Relaxed point defects in ZnGa2SiAs4 (I-42m)

Each is one defect in a periodic cell, named by the atoms that it adds and removes. Nearby atoms may have rearranged, and its site needn't be the most stable one. Unless it was free, the lattice is the bulk crystal's, which may come from another functional.

One As vacancy (As23Ga12Si6Zn6, charge +3), relaxed in r2SCAN:
47
Lattice="2.8184 -8.4552 -5.5638 2.8184 8.4552 -5.5638 8.4552 -2.8184 5.5638" pbc="T T T"
Ga 5.67 -2.857 -8.337
As 4.288 -1.347 -6.967
As 7.023 -4.281 -6.927
As 9.882 -1.41 -6.897
As 4.233 4.241 -6.897
Si 5.631 -5.655 -5.616
Zn 8.431 -2.87 -5.557
Si 5.354 -0.276 -5.246
As 4.332 -4.222 -4.258
As 7.054 -6.937 -4.237
As 9.925 -4.246 -4.21
As 7.038 -1.395 -4.169
As 12.623 -1.408 -4.25
As 9.899 1.317 -4.213
As 4.239 1.402 -4.176
As 6.969 4.246 -4.216
As 4.247 6.989 -4.248
Ga 5.954 -8.682 -3.081
Ga 2.569 -5.313 -3.11
Ga 8.51 -5.615 -2.78
Ga 11.226 -2.782 -2.755
Ga 2.768 -0.032 -2.758
Ga 11.253 2.819 -2.793
Ga 8.462 5.605 -2.794
Ga 5.618 -2.817 -2.721
Ga 8.437 0.024 -2.734
Ga 5.662 2.795 -2.741
As 9.84 -7.087 -1.386
As 7.134 -4.164 -1.396
As 4.188 -1.427 -1.351
As 1.423 1.45 -1.378
As 9.835 4.187 -1.359
As 9.814 -1.429 -1.342
As 7.092 1.457 -1.324
Si 8.459 -8.446 -0.049
Zn 11.244 -5.638 -0.016
Si 2.829 -2.828 -0.036
Si 8.46 -2.8 0.017
Zn 5.661 -0.012 -0.001
Zn 11.225 -0.014 0.007
Si 8.478 2.831 0.016
Zn 5.904 -5.39 0.231
As 9.824 -4.202 1.342
As 7.074 -1.452 1.36
As 9.839 1.457 1.362
Ga 8.454 0.004 2.755
Zn 8.465 -2.818 5.525

One As vacancy (As23Ga12Si6Zn6, charge -3), relaxed in r2SCAN:
47
Lattice="2.8184 -8.4552 -5.5638 2.8184 8.4552 -5.5638 8.4552 -2.8184 5.5638" pbc="T T T"
Ga 5.713 -2.796 -8.494
As 9.737 -1.191 -7.073
As 7.041 -4.258 -7.009
As 4.288 -1.448 -6.989
As 4.381 4.183 -6.993
Ga 7.108 1.452 -6.857
Zn 8.553 -2.805 -5.67
Si 5.746 -5.643 -5.583
Si 5.71 -0.083 -5.63
Si 11.251 -0.121 -5.642
Zn 2.893 2.786 -5.626
Zn 2.918 8.336 -5.55
Si 5.596 5.618 -5.537
As 4.295 -4.253 -4.304
As 9.944 -4.3 -4.259
As 12.689 -1.411 -4.302
As 4.314 1.3 -4.257
As 7.068 4.226 -4.269
As 7.026 -1.476 -4.217
As 10.001 1.31 -4.201
As 6.811 -7.096 -4.087
As 4.444 7.082 -4.119
Ga 2.966 -5.783 -2.893
Ga 8.428 -5.715 -2.914
Ga 5.65 -2.88 -2.77
Ga 11.342 -2.843 -2.84
Ga 2.851 -0.023 -2.789
Ga 8.464 -0.038 -2.831
Ga 5.673 2.796 -2.833
Ga 11.335 2.762 -2.769
Ga 8.354 5.687 -2.74
As 9.804 -7.125 -1.404
As 7.173 -4.217 -1.376
As 9.873 -1.467 -1.4
As 1.486 1.44 -1.366
As 7.084 1.396 -1.374
As 9.847 4.177 -1.409
As 4.2 -1.49 -1.345
Zn 11.271 -5.669 -0.089
Zn 5.792 -5.698 -0.024
Si 8.484 -2.813 -0.019
Si 8.495 2.786 -0.049
Zn 5.543 0.056 0.076
As 9.852 -4.216 1.326
As 7.07 -1.467 1.342
As 9.858 1.394 1.301
Ga 8.476 -0.035 2.762

One As vacancy (As23Ga12Si6Zn6, charge +1), relaxed in r2SCAN:
47
Lattice="2.8184 -8.4552 -5.5638 2.8184 8.4552 -5.5638 8.4552 -2.8184 5.5638" pbc="T T T"
Ga 5.591 -2.811 -8.317
Ga 5.674 2.582 -8.093
As 6.977 -4.266 -6.919
As 4.259 -1.358 -6.883
As 4.266 4.229 -6.899
As 9.923 -1.41 -6.849
Si 5.654 0.26 -5.807
Si 5.61 -5.65 -5.566
Zn 2.841 -2.868 -5.478
Zn 8.374 -2.812 -5.542
As 6.943 -1.244 -4.347
As 4.23 1.394 -4.256
As 7.06 -6.973 -4.228
As 9.862 -4.256 -4.228
As 9.893 1.339 -4.216
As 6.967 4.258 -4.2
As 4.244 6.995 -4.214
As 4.239 -4.409 -4.088
As 12.66 -1.428 -4.149
Ga 5.913 -8.659 -2.993
Ga 5.597 -2.748 -2.887
Ga 8.49 -5.63 -2.756
Ga 11.235 -2.867 -2.768
Ga 2.817 0.002 -2.813
Ga 8.398 -0.023 -2.812
Ga 5.576 2.794 -2.787
As 7.097 -4.11 -1.451
As 4.183 -1.436 -1.38
As 9.817 -1.424 -1.379
As 1.439 1.438 -1.381
As 7.065 1.454 -1.384
As 9.851 -7.084 -1.334
As 9.842 4.168 -1.347
Si 8.505 -8.449 0.034
Si 2.826 -2.822 -0.028
Si 8.467 -2.798 -0.014
Zn 5.658 -0.023 -0.037
Zn 11.219 0.032 0.023
Si 8.423 2.824 -0.006
Zn 5.854 -5.397 0.154
As 9.817 -4.197 1.346
As 7.082 -1.448 1.347
As 9.79 1.472 1.36
Ga 8.465 -5.659 2.766
Ga 5.663 -2.845 2.768
Ga 8.451 0.002 2.78
Zn 8.456 -2.804 5.546

One As vacancy (As23Ga12Si6Zn6, charge -1), loosely relaxed in r2SCAN:
47
Lattice="2.8184 -8.4552 -5.5638 2.8184 8.4552 -5.5638 8.4552 -2.8184 5.5638" pbc="T T T"
Ga 5.608 -2.761 -8.35
As 7.032 -4.206 -6.964
As 9.732 -1.185 -6.986
As 4.441 4.052 -6.975
As 4.336 -1.299 -6.863
Si 5.679 -5.578 -5.627
Zn 2.858 -2.799 -5.581
Zn 8.445 -2.737 -5.569
Si 5.813 0.243 -5.614
Si 5.612 5.595 -5.581
Zn 2.861 2.8 -5.546
As 6.992 -6.985 -4.262
As 4.274 -4.31 -4.227
As 9.9 -4.236 -4.242
As 6.958 -1.369 -4.2
As 12.65 -1.396 -4.195
As 4.222 1.317 -4.167
As 9.901 1.289 -4.174
As 6.956 4.243 -4.189
As 4.249 7.012 -4.236
Ga 5.249 -8.037 -2.842
Ga 3.262 -6.088 -2.792
Ga 8.461 -5.643 -2.834
Ga 11.297 -2.855 -2.758
Ga 5.603 -2.821 -2.809
Ga 8.418 -0.088 -2.752
Ga 11.34 2.701 -2.764
Ga 5.572 2.775 -2.774
Ga 8.365 5.689 -2.771
Ga 2.783 -0.007 -2.748
As 9.835 -7.063 -1.372
As 7.08 -4.202 -1.396
As 7.069 1.433 -1.362
As 9.81 4.161 -1.405
As 4.166 -1.475 -1.349
As 9.833 -1.482 -1.32
As 1.424 1.466 -1.349
Si 8.453 -8.465 -0.029
Si 8.446 -2.852 0.025
Zn 5.616 -0.02 -0.015
Si 8.446 2.814 -0.008
Zn 11.229 5.61 -0.029
Zn 5.81 -5.494 0.202
As 9.837 1.456 1.338
As 9.822 -4.233 1.373
As 7.059 -1.457 1.355
Ga 8.457 0.005 2.767

One As vacancy (As23Ga12Si6Zn6, charge +2, atomic moments summing to 0.4 μB), loosely relaxed in r2SCAN:
47
Lattice="2.8184 -8.4552 -5.5638 2.8184 8.4552 -5.5638 8.4552 -2.8184 5.5638" pbc="T T T"
Ga 5.625 -2.837 -8.318
As 7.014 -4.272 -6.922
As 4.284 -1.355 -6.918
As 9.885 -1.416 -6.883
As 4.219 4.244 -6.883
Si 5.625 -5.654 -5.613
Zn 8.411 -2.851 -5.524
Si 5.609 -0.022 -5.499
As 7.048 -6.945 -4.233
As 9.914 -4.256 -4.21
As 4.325 -4.238 -4.235
As 7.018 -1.373 -4.188
As 12.62 -1.416 -4.231
As 9.895 1.314 -4.205
As 4.246 1.369 -4.192
As 6.956 4.246 -4.203
As 4.239 6.983 -4.231
Ga 2.588 -5.353 -3.055
Ga 5.933 -8.676 -3.05
Ga 8.5 -5.618 -2.769
Ga 5.631 -2.778 -2.759
Ga 2.794 -0.02 -2.788
Ga 5.616 2.782 -2.759
Ga 11.247 2.818 -2.793
Ga 8.457 5.602 -2.793
Ga 11.25 -2.828 -2.742
Ga 8.435 -0.015 -2.749
As 9.839 -7.09 -1.371
As 7.11 -4.161 -1.399
As 4.178 -1.434 -1.359
As 1.429 1.438 -1.383
As 9.823 -1.445 -1.34
As 7.084 1.449 -1.347
As 9.826 4.18 -1.348
Si 8.461 -8.449 -0.032
Zn 11.257 -5.633 -0.009
Si 2.828 -2.825 -0.031
Si 8.459 -2.812 0.015
Zn 5.654 -0.016 -0.013
Zn 11.238 -0.036 0.042
Si 8.458 2.812 0.014
Zn 5.877 -5.404 0.228
As 9.819 -4.208 1.349
As 7.069 -1.457 1.358
As 9.828 1.448 1.363
Ga 8.45 -0.004 2.764
Zn 8.465 -2.818 5.532

One As vacancy (As23Ga12Si6Zn6, charge -2, atomic moments summing to 0.6 μB), relaxed in r2SCAN:
47
Lattice="2.8184 -8.4552 -5.5638 2.8184 8.4552 -5.5638 8.4552 -2.8184 5.5638" pbc="T T T"
Ga 5.715 -2.814 -8.484
As 9.768 -1.231 -7.075
As 7.045 -4.265 -6.999
As 4.297 -1.447 -6.991
As 4.355 4.196 -6.981
Ga 7.078 1.421 -6.88
Zn 8.55 -2.813 -5.667
Si 11.268 -0.12 -5.655
Si 5.755 -5.661 -5.582
Si 5.699 -0.1 -5.597
Zn 2.885 2.776 -5.616
Si 5.598 5.633 -5.546
Zn 2.932 8.34 -5.541
As 9.95 -4.296 -4.259
As 4.324 -4.229 -4.32
As 12.71 -1.405 -4.267
As 7.036 4.209 -4.281
As 7.036 -1.482 -4.211
As 4.308 1.298 -4.248
As 9.961 1.286 -4.236
As 6.799 -7.11 -4.069
As 4.45 7.07 -4.101
Ga 2.952 -5.656 -2.912
Ga 8.438 -5.728 -2.932
Ga 5.649 -2.864 -2.763
Ga 11.339 -2.845 -2.831
Ga 2.842 -0.023 -2.784
Ga 8.452 -0.048 -2.812
Ga 5.667 2.78 -2.819
Ga 8.384 5.656 -2.771
As 9.813 -7.123 -1.409
As 7.19 -4.214 -1.407
As 9.873 -1.474 -1.397
As 1.483 1.437 -1.358
As 7.084 1.394 -1.364
As 9.855 4.174 -1.401
As 4.201 -1.479 -1.344
Zn 11.264 -5.662 -0.096
Zn 5.809 -5.626 -0.026
Si 8.479 -2.811 -0.017
Si 8.497 2.783 -0.045
Zn 5.538 0.063 0.086
As 9.852 -4.216 1.319
As 7.071 -1.463 1.336
As 9.859 1.389 1.302
Ga 8.492 -5.684 2.754
Ga 8.48 -0.04 2.763

One As vacancy (As23Ga12Si6Zn6, charge -4, atomic moments summing to 0.5 μB), loosely relaxed in r2SCAN:
47
Lattice="2.8184 -8.4552 -5.5638 2.8184 8.4552 -5.5638 8.4552 -2.8184 5.5638" pbc="T T T"
Ga 5.697 -2.749 -8.463
Ga 5.853 2.601 -8.345
As 9.773 -1.205 -7.114
Ga 7.348 1.112 -7.132
As 7.029 -4.24 -7.001
As 4.386 4.182 -6.99
As 4.276 -1.421 -6.947
Zn 8.549 -2.769 -5.682
Si 5.77 0.006 -5.695
Si 5.736 -5.624 -5.57
Si 11.238 -0.125 -5.638
Zn 2.9 2.795 -5.613
Si 5.578 5.631 -5.525
Zn 2.893 8.348 -5.498
As 4.282 -4.264 -4.267
As 9.93 -4.277 -4.258
As 12.687 -1.375 -4.269
As 7.064 4.216 -4.286
As 7.01 -1.447 -4.237
As 4.301 1.294 -4.249
As 9.959 1.327 -4.232
As 6.833 -7.085 -4.105
As 4.455 7.124 -4.072
Ga 8.419 -5.692 -2.901
Ga 5.652 -2.858 -2.78
Ga 11.347 -2.835 -2.835
Ga 2.835 0.001 -2.775
Ga 8.461 -0.037 -2.841
Ga 11.319 2.726 -2.767
Ga 5.648 2.808 -2.847
Ga 8.385 5.653 -2.74
As 9.795 -7.112 -1.392
As 7.144 -4.219 -1.363
As 9.869 -1.459 -1.396
As 7.085 1.413 -1.381
As 9.864 4.158 -1.381
As 4.19 -1.482 -1.342
As 1.465 1.446 -1.332
Zn 5.659 -5.777 -0.137
Zn 11.267 -5.665 -0.054
Si 8.479 -2.813 -0.019
Si 8.485 2.794 -0.034
Zn 5.555 0.06 0.059
As 9.832 -4.215 1.349
As 7.079 -1.463 1.346
As 9.858 1.415 1.315
Ga 8.475 -0.019 2.777

One Zn vacancy (As24Ga12Si6Zn5, charge -2), loosely relaxed in r2SCAN:
47
Lattice="2.8184 -8.4552 -5.5638 2.8184 8.4552 -5.5638 8.4552 -2.8184 5.5638" pbc="T T T"
Ga 5.693 -2.78 -8.413
Ga 8.404 -0.068 -8.405
Ga 5.577 2.772 -8.415
As 4.266 -1.372 -6.953
As 6.995 1.358 -6.954
As 7.014 -4.255 -6.939
As 9.905 -1.356 -6.938
As 4.28 4.255 -6.935
Si 5.623 -5.651 -5.608
Zn 8.474 -2.82 -5.583
Si 5.626 -0.002 -5.573
Zn 8.435 2.802 -5.584
Si 11.281 -0.004 -5.526
Si 5.634 5.631 -5.523
As 12.722 -1.461 -4.373
As 4.185 7.076 -4.373
As 6.991 -7.007 -4.212
As 4.268 -4.274 -4.225
As 9.911 -4.275 -4.218
As 7.008 -1.375 -4.219
As 4.254 1.363 -4.202
As 9.893 1.397 -4.197
As 7.041 4.255 -4.19
Ga 8.457 -5.642 -2.798
Ga 5.627 -2.822 -2.788
Ga 11.317 -2.771 -2.845
Ga 8.45 0.007 -2.783
Ga 5.644 2.815 -2.786
Ga 2.772 0.046 -2.718
Ga 11.223 2.866 -2.704
Ga 8.513 5.582 -2.704
As 9.817 -7.086 -1.361
As 7.084 -4.193 -1.365
As 4.187 -1.46 -1.354
As 9.833 -1.453 -1.372
As 7.071 1.433 -1.347
As 1.353 1.355 -1.207
As 9.925 4.279 -1.181
Zn 11.27 -5.631 -0.014
Si 8.464 -2.823 0.01
Zn 5.627 -0.021 0.019
Zn 11.272 0.01 -0.009
Si 8.48 2.819 -0.02
As 9.828 -4.194 1.377
As 7.092 -1.46 1.375
As 9.821 1.432 1.373
Ga 8.503 -0.047 2.843

One Ga vacancy (As24Ga11Si6Zn6, charge -3), loosely relaxed in r2SCAN:
47
Lattice="2.8184 -8.4552 -5.5638 2.8184 8.4552 -5.5638 8.4552 -2.8184 5.5638" pbc="T T T"
Ga 5.639 -2.786 -8.345
Ga 8.384 0.072 -8.274
As 6.808 1.467 -7.065
As 4.442 4.178 -7.102
As 7.025 -4.267 -6.942
As 4.255 -1.389 -6.886
As 9.888 -1.349 -6.935
Zn 2.918 2.888 -5.678
Zn 8.466 -2.82 -5.574
Si 5.719 0.005 -5.598
Zn 8.36 2.724 -5.648
Si 5.542 5.627 -5.61
Si 5.62 -5.565 -5.52
Zn 2.902 -2.912 -5.479
Zn 14.006 -2.712 -5.461
Si 11.304 -0.068 -5.506
As 6.99 4.279 -4.253
As 7.005 -7.009 -4.21
As 9.915 -4.271 -4.192
As 7.006 -1.404 -4.186
As 4.281 1.357 -4.245
As 9.891 1.382 -4.233
As 4.259 7.047 -4.208
As 4.159 -4.468 -4.056
As 12.756 -1.166 -4.024
Ga 8.45 -5.649 -2.761
Ga 5.562 -2.888 -2.849
Ga 11.363 -2.775 -2.838
Ga 2.821 0.014 -2.79
Ga 8.48 -0.016 -2.793
Ga 5.641 2.818 -2.813
Ga 8.422 5.632 -2.788
Ga 11.306 2.77 -2.713
As 7.057 -4.196 -1.355
As 4.18 -1.461 -1.365
As 9.853 -1.464 -1.362
As 7.089 1.444 -1.368
As 9.828 -7.096 -1.332
As 1.458 1.457 -1.337
As 9.829 4.222 -1.339
Si 8.468 -2.835 -0.005
Zn 5.62 -0.01 -0.012
Si 8.461 2.826 0.003
As 9.857 1.439 1.329
As 9.828 -4.21 1.36
As 7.092 -1.455 1.352
Ga 8.471 0.005 2.791

One Ga vacancy (As24Ga11Si6Zn6, charge -2, atomic moments summing to 0.6 μB), loosely relaxed in r2SCAN:
47
Lattice="2.8184 -8.4552 -5.5638 2.8184 8.4552 -5.5638 8.4552 -2.8184 5.5638" pbc="T T T"
Ga 5.638 -2.787 -8.348
Ga 8.395 0.061 -8.326
As 4.42 4.157 -7.062
As 6.878 1.468 -7.006
As 7.018 -4.264 -6.946
As 4.243 -1.394 -6.891
As 9.877 -1.359 -6.939
Zn 8.454 -2.823 -5.581
Si 5.674 0.013 -5.595
Zn 8.402 2.781 -5.625
Zn 2.897 2.871 -5.646
Si 5.568 5.62 -5.603
Si 5.615 -5.564 -5.532
Zn 2.897 -2.919 -5.474
Zn 14.004 -2.702 -5.469
Si 11.305 -0.071 -5.533
As 7.006 -7.003 -4.217
As 9.911 -4.268 -4.204
As 7.006 -1.395 -4.203
As 4.263 1.359 -4.221
As 9.897 1.365 -4.233
As 6.997 4.28 -4.233
As 4.244 7.039 -4.224
As 4.16 -4.486 -4.035
As 12.742 -1.163 -4.015
Ga 5.561 -2.88 -2.86
Ga 8.459 -5.647 -2.772
Ga 11.345 -2.779 -2.847
Ga 2.811 0.004 -2.771
Ga 8.469 -0.016 -2.794
Ga 5.639 2.818 -2.806
Ga 11.304 2.766 -2.742
As 7.076 -4.185 -1.367
As 4.185 -1.464 -1.361
As 9.852 -1.461 -1.361
As 7.086 1.444 -1.368
As 9.834 -7.097 -1.335
As 1.451 1.461 -1.336
As 9.841 4.222 -1.335
Si 8.472 -2.83 -0.006
Zn 5.625 -0.012 -0.017
Si 8.462 2.824 -0.006
As 7.095 -1.449 1.348
As 9.853 1.448 1.333
As 9.833 -4.215 1.365
Ga 5.622 -2.817 2.767
Ga 8.474 0.006 2.782

One Si vacancy (As24Ga12Si5Zn6, charge -4), loosely relaxed in r2SCAN:
47
Lattice="2.8184 -8.4552 -5.5638 2.8184 8.4552 -5.5638 8.4552 -2.8184 5.5638" pbc="T T T"
Zn 5.622 0 -11.076
Ga 5.513 -2.752 -8.263
Ga 8.392 0.119 -8.281
As 6.999 -4.237 -6.921
As 9.874 -1.362 -6.918
As 4.282 4.253 -6.918
As 4.418 -1.21 -6.781
As 6.866 1.232 -6.796
Zn 2.9 -2.745 -5.687
Zn 8.381 2.741 -5.665
Si 5.635 -5.604 -5.565
Zn 8.379 -2.767 -5.453
Si 11.276 -0.02 -5.545
Zn 2.892 2.763 -5.448
As 6.886 -1.245 -4.332
As 4.394 1.236 -4.345
As 7.014 -7.015 -4.238
As 9.911 -4.266 -4.236
As 4.274 -4.232 -4.218
As 12.641 -1.359 -4.152
As 9.882 1.347 -4.208
As 6.986 4.244 -4.213
As 4.269 7.001 -4.172
Ga 5.763 -2.77 -2.852
Ga 8.457 -5.634 -2.801
Ga 8.416 -0.154 -2.837
Ga 2.879 0.127 -2.845
Ga 5.488 2.765 -2.847
Ga 8.417 5.632 -2.778
Ga 2.956 -5.673 -2.718
Ga 11.33 -2.933 -2.695
As 4.189 -1.454 -1.406
As 7.087 1.443 -1.431
As 9.826 4.182 -1.356
As 9.825 -7.082 -1.349
As 7.087 -4.211 -1.338
As 9.865 -1.454 -1.33
As 1.427 1.447 -1.337
Zn 5.64 -0.002 -0.066
Si 2.822 -2.793 -0.001
Si 8.487 -2.838 0.002
Si 8.427 2.787 -0.02
As 7.076 -1.462 1.343
As 9.823 1.448 1.339
As 9.858 -4.191 1.367
Ga 8.472 -5.66 2.771
Ga 8.452 0.003 2.779

One Si vacancy (As24Ga12Si5Zn6, charge -3, atomic moments summing to 0.6 μB), relaxed in r2SCAN:
47
Lattice="2.8184 -8.4552 -5.5638 2.8184 8.4552 -5.5638 8.4552 -2.8184 5.5638" pbc="T T T"
Zn 5.626 0 -11.073
Ga 5.5 -2.75 -8.297
As 6.973 -4.217 -6.937
As 9.866 -1.351 -6.937
As 4.308 4.234 -6.93
As 4.392 -1.236 -6.806
As 6.881 1.243 -6.805
Zn 8.39 2.742 -5.676
Si 5.635 -5.595 -5.562
Si 11.268 -0.02 -5.553
Zn 8.365 -2.737 -5.528
Zn 2.918 2.741 -5.516
Si 5.623 5.648 -5.539
As 7.017 -7.014 -4.255
As 4.41 1.222 -4.262
As 4.261 -4.211 -4.231
As 9.883 -4.242 -4.249
As 12.634 -1.359 -4.162
As 6.886 -1.236 -4.245
As 9.889 1.356 -4.205
As 6.989 4.226 -4.214
As 4.268 7.009 -4.161
Ga 8.45 -5.63 -2.815
Ga 5.711 -2.777 -2.811
Ga 8.439 -0.094 -2.8
Ga 2.863 0.083 -2.806
Ga 5.536 2.781 -2.803
Ga 8.415 5.621 -2.781
Ga 5.574 -8.316 -2.732
Ga 2.968 -5.688 -2.744
Ga 11.337 -2.944 -2.73
As 9.81 -7.083 -1.36
As 4.174 -1.464 -1.369
As 7.097 1.449 -1.398
As 9.829 4.184 -1.355
As 7.095 -4.21 -1.338
As 9.887 -1.474 -1.347
As 1.428 1.448 -1.329
Zn 11.334 -5.568 -0.148
Si 8.487 -2.829 -0.001
Zn 5.645 -0.012 -0.046
Si 8.437 2.801 -0.01
As 9.839 1.418 1.322
As 9.859 -4.2 1.359
As 7.081 -1.465 1.354
Ga 8.476 -5.66 2.778
Ga 8.457 0.004 2.782

One interstitial As atom (As25Ga12Si6Zn6, charge +1), loosely relaxed in r2SCAN:
49
Lattice="2.8184 -8.4552 -5.5638 2.8184 8.4552 -5.5638 8.4552 -2.8184 5.5638" pbc="T T T"
Ga 5.726 -2.807 -8.284
Ga 8.325 -0.012 -8.206
As 4.309 -1.372 -6.91
As 9.928 -1.323 -6.926
As 4.202 4.229 -6.902
As 7.058 -4.26 -6.84
As 6.95 1.409 -6.833
Zn 8.524 -2.796 -5.558
Zn 2.873 -8.391 -5.523
Si 5.542 -5.491 -5.497
Si 5.622 0.004 -5.502
Zn 2.84 2.78 -5.521
Si 5.556 5.571 -5.527
As 9.973 -4.254 -4.234
As 4.177 -4.134 -4.184
As 7.04 -1.374 -4.198
As 12.684 -1.34 -4.205
As 9.953 1.392 -4.244
As 7.003 4.261 -4.179
As 4.265 7.021 -4.183
As 4.255 1.345 -4.138
As 6.652 -6.78 -3.971
Ga 8.612 -0.087 -2.862
Ga 2.818 -5.596 -2.76
Ga 8.509 -5.646 -2.829
Ga 5.68 -2.811 -2.772
Ga 11.356 -2.832 -2.798
Ga 2.734 0.012 -2.791
Ga 5.628 2.795 -2.721
As 7.428 1.558 -1.485
As 9.862 -7.073 -1.387
As 7.104 -4.21 -1.382
As 4.006 -1.59 -1.449
As 9.924 -1.48 -1.367
As 9.941 4.323 -1.393
As 1.505 1.487 -1.268
Si 8.536 -2.876 -0.097
Si 8.518 -8.424 -0.012
Zn 5.647 -5.619 0.014
Zn 11.256 -5.584 -0.037
Zn 4.602 0.077 0.02
Si 8.656 2.923 0.003
As 6.741 0.626 0.639
As 9.829 -4.201 1.323
As 7.396 -1.562 1.439
As 9.963 1.484 1.386
Ga 8.473 -5.62 2.784
Ga 5.629 -2.762 2.756
Ga 8.627 0.063 2.859

One interstitial As atom (As25Ga12Si6Zn6, charge +3), loosely relaxed in r2SCAN:
49
Lattice="2.8184 -8.4552 -5.5638 2.8184 8.4552 -5.5638 8.4552 -2.8184 5.5638" pbc="T T T"
Ga 5.678 -2.782 -8.335
Ga 8.451 -0.076 -8.294
As 4.249 4.223 -6.953
As 7.054 -4.236 -6.939
As 4.306 -1.369 -6.92
As 9.912 -1.379 -6.882
As 7.042 1.386 -6.944
Si 5.677 -5.603 -5.639
Zn 2.866 -2.796 -5.587
Zn 8.466 -2.827 -5.553
Si 5.692 -0.004 -5.581
Zn 2.863 2.782 -5.579
Zn 8.453 2.788 -5.553
Si 5.586 5.556 -5.559
Zn 2.853 -8.431 -5.528
Si 11.277 -0.008 -5.529
As 4.286 -4.314 -4.254
As 9.963 -4.234 -4.224
As 7.034 -1.385 -4.214
As 12.673 -1.369 -4.216
As 4.312 1.355 -4.232
As 9.905 1.385 -4.205
As 7.025 4.245 -4.213
As 4.292 7.002 -4.229
As 6.983 -6.921 -4.119
Ga 5.651 -2.854 -2.87
Ga 2.801 0.006 -2.892
Ga 2.838 -5.649 -2.798
Ga 11.348 -2.815 -2.77
Ga 8.517 -0.075 -2.809
Ga 5.608 2.834 -2.797
Ga 8.395 5.633 -2.749
Ga 8.466 -5.468 -2.646
As 4.028 -1.621 -1.53
As 9.888 -1.451 -1.378
As 7.219 1.523 -1.398
As 9.949 4.28 -1.426
As 9.821 -7.068 -1.327
As 7.012 -4.125 -1.31
As 1.535 1.383 -1.333
Si 8.498 -2.796 -0.075
Zn 5.287 -0.325 -0.108
Si 8.622 2.936 -0.045
As 6.778 1.138 1.137
As 9.805 -4.187 1.296
As 9.913 1.459 1.329
As 7.165 -1.465 1.416
Ga 8.491 -5.648 2.753
Ga 8.614 0.017 2.907

One interstitial As atom (As25Ga12Si6Zn6, charge -1), loosely relaxed in r2SCAN:
49
Lattice="2.8184 -8.4552 -5.5638 2.8184 8.4552 -5.5638 8.4552 -2.8184 5.5638" pbc="T T T"
Zn 5.607 -0.026 -11.04
Ga 5.661 2.823 -8.277
Ga 5.732 -2.833 -8.2
Ga 8.415 -0.004 -8.198
As 7.102 -4.382 -6.899
As 4.258 -1.378 -6.893
As 9.928 -1.392 -6.854
As 4.295 4.331 -6.904
As 6.979 1.362 -6.795
Zn 8.562 -2.961 -5.564
Si 5.68 -5.684 -5.487
Zn 2.827 -2.822 -5.51
Si 5.589 -0.05 -5.515
Zn 8.433 2.793 -5.426
As 6.953 -1.569 -4.321
As 4.072 1.318 -4.348
As 6.929 4.369 -4.269
As 4.277 -4.294 -4.176
As 9.978 1.264 -4.25
As 12.674 -1.37 -4.117
As 4.264 7.043 -4.127
As 6.966 -7.048 -4.044
As 9.957 -4.106 -3.926
Ga 5.473 2.773 -3.073
Ga 8.422 -0.247 -2.985
Ga 2.778 0.01 -2.756
Ga 8.466 -5.621 -2.693
Ga 5.636 -2.867 -2.73
Ga 11.197 2.776 -2.728
Ga 8.41 5.534 -2.672
Ga 11.274 -2.667 -2.57
As 7.612 1.886 -2.486
As 9.9 -7.1 -1.352
As 4.24 -1.367 -1.377
As 7.056 -4.224 -1.261
As 9.721 -1.352 -1.261
As 1.446 1.412 -1.264
As 9.795 4.134 -1.208
As 6.59 1.908 -0.357
Si 8.565 -8.482 -0.004
Si 2.823 -2.67 -0.015
Zn 11.217 0.138 -0.049
Si 8.448 -2.844 0.076
Zn 5.627 -0.182 0.231
Si 8.494 2.903 0.398
As 9.796 -4.235 1.419
As 7.118 -1.566 1.511
As 9.941 1.463 1.51
Ga 8.528 -0.022 2.826

One interstitial As atom (As25Ga12Si6Zn6, charge -3), loosely relaxed in r2SCAN:
49
Lattice="2.8184 -8.4552 -5.5638 2.8184 8.4552 -5.5638 8.4552 -2.8184 5.5638" pbc="T T T"
Ga 5.482 -2.955 -8.588
As 6.9 -4.229 -7.055
As 4.419 4.269 -7.015
As 4.288 -1.416 -6.901
As 9.825 -1.316 -6.917
As 7.038 1.387 -6.865
Zn 3.178 2.547 -5.859
Zn 8.085 -2.539 -5.828
Si 5.666 -5.621 -5.628
Si 5.654 -0.002 -5.496
Si 11.137 -0.136 -5.304
As 9.589 -3.901 -4.638
As 4.283 -4.281 -4.279
As 7.02 -6.921 -4.214
As 4.333 1.355 -4.159
As 7.068 4.293 -4.175
As 4.278 7.031 -4.212
As 12.591 -1.488 -4.054
As 6.981 -1.312 -4.116
As 9.825 1.32 -4.027
As 11.039 -5.882 -3.035
Ga 8.598 -5.504 -2.898
Ga 11.104 -3.048 -2.858
Ga 5.661 -8.367 -2.8
Ga 2.909 -5.687 -2.841
Ga 5.639 -2.862 -2.77
Ga 2.788 0.012 -2.769
Ga 11.256 2.819 -2.699
Ga 5.669 2.857 -2.731
Ga 8.477 5.685 -2.676
Ga 8.409 0.002 -2.576
As 7.131 -4.217 -1.357
As 9.848 -1.567 -1.36
As 4.207 -1.439 -1.354
As 1.409 1.501 -1.39
As 9.793 4.166 -1.264
As 9.531 -7.349 -1.161
As 7.032 1.487 -1.234
Zn 11.132 -5.776 -0.098
Zn 11.25 -11.229 0.008
Zn 5.712 -5.66 0.044
Si 2.856 -2.802 0.023
Si 8.438 -2.817 0.051
Zn 5.605 0.001 0.065
Si 8.398 2.814 0.195
As 10.18 1.178 0.819
As 9.813 -4.225 1.365
As 7.104 -1.408 1.41
Ga 8.622 0.168 2.624
